Relaxed crystal structures

K2Li3AlSe4 (C222), relaxed in r2SCAN:
{"group": "C222", "cell": {"a": 5.917, "b": 13.673, "c": 5.913}, "sites": [["K", "4k", 0.25, 0.25, 0.7564], ["Al", "2a", 0, 0, 0], ["Li", "2b", 0, 0.5, 0], ["Li", "2c", 0.5, 0, 0.5], ["Li", "2d", 0, 0, 0.5], ["Se", "8l", 0.2339, 0.1026, 0.2344]]}

K2Li2SiSe4 (C222), relaxed in r2SCAN:
{"group": "C222", "cell": {"a": 5.843, "b": 13.486, "c": 5.756}, "sites": [["K", "4k", 0.25, 0.25, 0.7521], ["Si", "2a", 0, 0, 0], ["Li", "2b", 0, 0.5, 0], ["Li", "2c", 0.5, 0, 0.5], ["Se", "8l", 0.2236, 0.102, 0.2238]]}

K2Li2TiSe4 (C222), relaxed in r2SCAN:
{"group": "C222", "cell": {"a": 5.954, "b": 13.529, "c": 5.817}, "sites": [["K", "4k", 0.25, 0.25, 0.7447], ["Ti", "2a", 0, 0, 0], ["Li", "2b", 0, 0.5, 0], ["Li", "2c", 0.5, 0, 0.5], ["Se", "8l", 0.2352, 0.1034, 0.2315]]}

K2Li2ZrSe4 (C222), relaxed in r2SCAN:
{"group": "C222", "cell": {"a": 6.151, "b": 13.923, "c": 5.777}, "sites": [["K", "4k", 0.25, 0.25, 0.7421], ["Zr", "2a", 0, 0, 0], ["Li", "2b", 0, 0.5, 0], ["Li", "2c", 0.5, 0, 0.5], ["Se", "8l", 0.2487, 0.1066, 0.2366]]}

K2Li2GeSe4 (C222), relaxed in r2SCAN:
{"group": "C222", "cell": {"a": 5.906, "b": 13.623, "c": 5.76}, "sites": [["K", "4k", 0.25, 0.25, 0.7538], ["Ge", "2a", 0, 0, 0], ["Li", "2b", 0, 0.5, 0], ["Li", "2c", 0.5, 0, 0.5], ["Se", "8l", 0.2316, 0.1051, 0.2284]]}

K2Li2SiSe4 (Ibam), relaxed in r2SCAN:
{"group": "Ibam", "cell": {"a": 6.017, "b": 11.228, "c": 13.61}, "sites": [["K", "8j", 0.2392, 0.3787, 0], ["Si", "4a", 0, 0, 0.25], ["Li", "8g", 0, 0.2775, 0.25], ["Se", "16k", 0.2062, 0.1181, 0.1479]]}

K2Li2SiSe4 (P2/c), relaxed in r2SCAN:
{"group": "P2/c", "cell": {"a": 7.323, "b": 6.061, "c": 11.206, "beta": 112.46}, "sites": [["K", "2f", 0.5, 0.5107, 0.25], ["K", "2d", 0.5, 0, 0], ["Si", "2e", 0, 0.2478, 0.25], ["Li", "4g", -0.0015, 0.2502, 0.5278], ["Se", "4g", 0.2057, 0.4542, 0.4187], ["Se", "4g", 0.2053, 0.0429, 0.1833]]}

K2Li2TiSe4 (P2/c), relaxed in r2SCAN:
{"group": "P2/c", "cell": {"a": 7.408, "b": 6.055, "c": 11.434, "beta": 112.56}, "sites": [["K", "2f", 0.5, 0.5158, 0.25], ["K", "2d", 0.5, 0, 0], ["Ti", "2e", 0, 0.2489, 0.25], ["Li", "4g", 0.9988, 0.2498, 0.5244], ["Se", "4g", 0.2101, 0.4632, 0.4248], ["Se", "4g", 0.2105, 0.0352, 0.1799]]}

K2Li2TiSe4 (Ibam), relaxed in r2SCAN:
{"group": "Ibam", "cell": {"a": 6.019, "b": 11.461, "c": 13.719}, "sites": [["K", "8j", 0.2342, 0.376, 0], ["Ti", "4a", 0, 0, 0.25], ["Li", "8g", 0, 0.274, 0.25], ["Se", "16k", 0.2144, 0.1225, 0.1449]]}
